Relaxed structures: P63/mmc MoS2(0001) on I41/a SrMoO4(101)

8 cells of MoS2(0001) on 2 of SrMoO4(101), with [1-100] along [010]; the film is strained by +2.8% and −1.9% in the plane and +0.4% along its normal. The learned potential PET-MAD placed the film on the substrate, for up to three pairs of terminations. DFT then relaxed up to 6 Å on each side of the interface, with the rest of the substrate held and the rest of the film rigid, and the same atoms of each slab alone.

The interface (48 Mo, 64 O, 64 S and 16 Sr atoms), relaxed in r2SCAN+rVV10:
192
Lattice="5.3917 0 0 0 13.0577 0 0 0 56" pbc="T T F"
O 1.644 6.128 6.606
O 4.34 12.657 6.606
Sr 2.756 1.499 6.908
Sr 0.06 8.028 6.908
O 3.316 3.852 6.982
O 0.62 10.381 6.982
O 0.672 2.803 7.518
O 3.368 9.332 7.518
Mo 2.7 5.306 7.749
Mo 0.004 11.835 7.749
O 4.093 6.385 8.072
O 1.397 12.914 8.072
O 4.121 1.33 8.893
O 1.425 7.859 8.893
Mo 0.009 2.548 9.119
Mo 2.705 9.077 9.119
O 1.889 4.925 9.295
O 4.585 11.454 9.295
O 4.631 3.967 9.86
O 1.936 10.496 9.86
O 1.332 1.981 10.163
O 4.027 8.509 10.163
Sr 5.389 6.34 10.322
Sr 2.693 12.869 10.322
Sr 2.696 3.671 11.541
Sr 0 10.2 11.541
O 4.12 1.541 11.671
O 1.424 8.07 11.671
O 3.457 6.074 12.015
O 0.761 12.603 12.015
O 0.761 5.152 12.434
O 3.457 11.68 12.434
Mo 0 0.963 12.769
Mo 2.696 7.492 12.769
O 1.272 2.17 13.058
O 3.968 8.699 13.058
O 4.12 3.577 13.708
O 1.424 10.106 13.708
Mo 0 4.784 13.997
Mo 2.696 11.313 13.997
O 4.63 0.596 14.332
O 1.934 7.125 14.332
O 4.63 6.202 14.75
O 1.934 12.731 14.75
O 1.272 4.206 15.095
O 3.968 10.735 15.095
Sr 2.696 2.076 15.225
Sr 0 8.605 15.225
Sr 2.696 5.897 16.452
Sr 0 12.426 16.452
O 4.12 3.768 16.582
O 1.424 10.296 16.582
O 0.761 1.772 16.926
O 3.457 8.3 16.926
O 3.457 0.849 17.344
O 0.761 7.378 17.344
Mo 0 3.189 17.68
Mo 2.696 9.718 17.68
O 1.272 4.396 17.969
O 3.968 10.925 17.969
O 4.12 5.803 18.619
O 1.424 12.332 18.619
Mo 2.696 0.482 18.907
Mo 0 7.01 18.907
O 4.63 2.822 19.243
O 1.934 9.351 19.243
O 1.934 1.899 19.661
O 4.63 8.428 19.661
O 1.266 6.423 19.993
O 3.96 12.956 20
Sr 2.698 4.29 20.16
Sr 0.005 10.827 20.159
Sr 2.703 8.155 21.343
Sr 0.008 1.617 21.356
O 4.062 5.979 21.523
O 1.385 12.522 21.524
O 0.769 3.982 21.836
O 3.474 10.532 21.855
O 0.804 9.59 22.317
O 3.508 3.053 22.366
Mo 5.386 5.406 22.565
Mo 2.699 11.957 22.582
O 3.979 0.12 22.817
O 1.274 6.624 22.767
O 1.338 1.555 23.614
O 4.021 8.103 23.582
Mo 2.709 2.666 23.915
Mo 0.009 9.205 23.869
O 4.733 5.147 24.17
O 2.032 11.682 24.176
O 2.064 4.104 24.688
O 4.795 10.642 24.678
Sr 2.656 6.451 24.757
Sr 5.351 13.009 24.825
O 1.124 8.397 24.963
O 3.804 1.908 25.068
S 3.549 0.412 27.735
S 0.86 2.068 27.699
S 3.555 3.716 27.7
S 0.861 5.368 27.723
S 3.563 7 27.769
S 0.858 8.623 27.79
S 3.555 10.229 27.765
S 0.863 11.841 27.761
Mo 5.367 3.709 29.25
Mo 5.369 0.446 29.28
Mo 2.675 2.078 29.252
Mo 2.674 5.332 29.279
Mo 5.379 6.979 29.312
Mo 2.665 8.617 29.33
Mo 5.359 10.234 29.33
Mo 2.675 11.863 29.31
S 3.557 0.464 30.829
S 0.866 2.088 30.806
S 3.564 3.697 30.811
S 0.863 5.318 30.829
S 3.555 6.955 30.851
S 0.855 8.601 30.884
S 3.549 10.246 30.881
S 0.856 11.889 30.855
S 0.015 0.444 33.948
S 2.711 2.076 33.948
S 0.015 3.708 33.948
S 2.711 5.34 33.948
S 0.015 6.973 33.948
S 2.711 8.605 33.948
S 0.015 10.237 33.948
S 2.711 11.869 33.948
Mo 3.594 0.444 35.5
Mo 0.898 2.076 35.5
Mo 3.594 3.708 35.5
Mo 0.898 5.341 35.5
Mo 3.594 6.973 35.5
Mo 0.898 8.605 35.5
Mo 3.594 10.237 35.5
Mo 0.898 11.87 35.5
S 0.014 0.444 37.053
S 2.709 2.076 37.053
S 0.014 3.708 37.053
S 2.709 5.34 37.053
S 0.014 6.973 37.053
S 2.709 8.605 37.053
S 0.014 10.237 37.053
S 2.709 11.869 37.053
S 3.599 0.445 40.176
S 0.903 2.077 40.176
S 3.599 3.709 40.176
S 0.903 5.341 40.176
S 3.599 6.974 40.176
S 0.903 8.606 40.176
S 3.599 10.238 40.176
S 0.903 11.87 40.176
Mo 0.019 0.443 41.728
Mo 2.715 2.076 41.728
Mo 0.019 3.708 41.728
Mo 2.715 5.34 41.728
Mo 0.019 6.972 41.728
Mo 2.715 8.604 41.728
Mo 0.019 10.237 41.728
Mo 2.715 11.869 41.728
S 3.6 0.443 43.28
S 0.904 2.075 43.28
S 3.6 3.707 43.28
S 0.904 5.34 43.28
S 3.6 6.972 43.28
S 0.904 8.604 43.28
S 3.6 10.236 43.28
S 0.904 11.868 43.28
S 0.016 0.446 46.33
S 2.712 2.078 46.33
S 0.016 3.711 46.33
S 2.712 5.343 46.33
S 0.016 6.975 46.33
S 2.712 8.607 46.33
S 0.016 10.239 46.33
S 2.712 11.872 46.33
Mo 3.594 0.445 47.882
Mo 0.898 2.077 47.882
Mo 3.594 3.709 47.882
Mo 0.898 5.341 47.882
Mo 3.594 6.974 47.882
Mo 0.898 8.606 47.882
Mo 3.594 10.238 47.882
Mo 0.898 11.87 47.882
S 0.015 0.446 49.434
S 2.71 2.078 49.434
S 0.015 3.71 49.434
S 2.71 5.342 49.434
S 0.015 6.974 49.434
S 2.71 8.607 49.434
S 0.015 10.239 49.434
S 2.71 11.871 49.434

The strained slab of P63/mmc MoS2(0001) alone (32 Mo and 64 S atoms), relaxed in r2SCAN+rVV10:
96
Lattice="5.3917 0 0 0 13.0577 0 0 0 35.84" pbc="T T F"
S 3.562 0.447 7.102
S 0.866 2.079 7.102
S 3.562 3.711 7.102
S 0.866 5.343 7.102
S 3.562 6.976 7.102
S 0.866 8.607 7.102
S 3.562 10.24 7.102
S 0.866 11.872 7.102
Mo 5.372 0.446 8.654
Mo 2.677 2.079 8.655
Mo 5.373 3.711 8.655
Mo 2.677 5.343 8.654
Mo 5.373 6.975 8.654
Mo 2.677 8.607 8.654
Mo 5.372 10.239 8.654
Mo 2.677 11.872 8.654
S 3.559 0.449 10.206
S 0.863 2.081 10.206
S 3.559 3.714 10.206
S 0.864 5.345 10.206
S 3.559 6.978 10.205
S 0.863 8.61 10.205
S 3.559 10.242 10.206
S 0.863 11.875 10.206
S 5.361 0.445 13.252
S 2.665 2.077 13.252
S 5.361 3.709 13.252
S 2.665 5.341 13.252
S 5.361 6.974 13.252
S 2.665 8.606 13.252
S 5.361 10.238 13.252
S 2.665 11.87 13.252
Mo 3.548 0.445 14.804
Mo 0.852 2.077 14.804
Mo 3.548 3.709 14.804
Mo 0.852 5.342 14.804
Mo 3.548 6.974 14.804
Mo 0.852 8.606 14.804
Mo 3.548 10.238 14.804
Mo 0.852 11.871 14.804
S 5.359 0.445 16.357
S 2.664 2.077 16.357
S 5.359 3.709 16.357
S 2.664 5.341 16.357
S 5.359 6.974 16.357
S 2.664 8.606 16.357
S 5.359 10.238 16.357
S 2.664 11.87 16.357
S 3.553 0.446 19.48
S 0.857 2.078 19.48
S 3.553 3.71 19.48
S 0.857 5.343 19.48
S 3.553 6.975 19.48
S 0.857 8.607 19.48
S 3.553 10.239 19.48
S 0.857 11.871 19.48
Mo 5.365 0.445 21.032
Mo 2.669 2.077 21.032
Mo 5.365 3.709 21.032
Mo 2.669 5.341 21.032
Mo 5.365 6.973 21.032
Mo 2.669 8.606 21.032
Mo 5.365 10.238 21.032
Mo 2.669 11.87 21.032
S 3.554 0.444 22.584
S 0.858 2.076 22.584
S 3.554 3.708 22.584
S 0.858 5.341 22.584
S 3.554 6.973 22.584
S 0.858 8.605 22.584
S 3.554 10.237 22.584
S 0.858 11.87 22.584
S 5.362 0.447 25.634
S 2.666 2.079 25.634
S 5.362 3.712 25.634
S 2.666 5.344 25.634
S 5.362 6.976 25.634
S 2.666 8.608 25.634
S 5.362 10.241 25.634
S 2.666 11.873 25.634
Mo 3.548 0.446 27.186
Mo 0.852 2.078 27.186
Mo 3.548 3.71 27.186
Mo 0.852 5.343 27.186
Mo 3.548 6.975 27.186
Mo 0.852 8.607 27.186
Mo 3.548 10.239 27.186
Mo 0.852 11.871 27.186
S 5.36 0.447 28.738
S 2.664 2.079 28.738
S 5.36 3.711 28.738
S 2.664 5.343 28.738
S 5.36 6.976 28.738
S 2.664 8.608 28.738
S 5.36 10.24 28.738
S 2.664 11.872 28.738
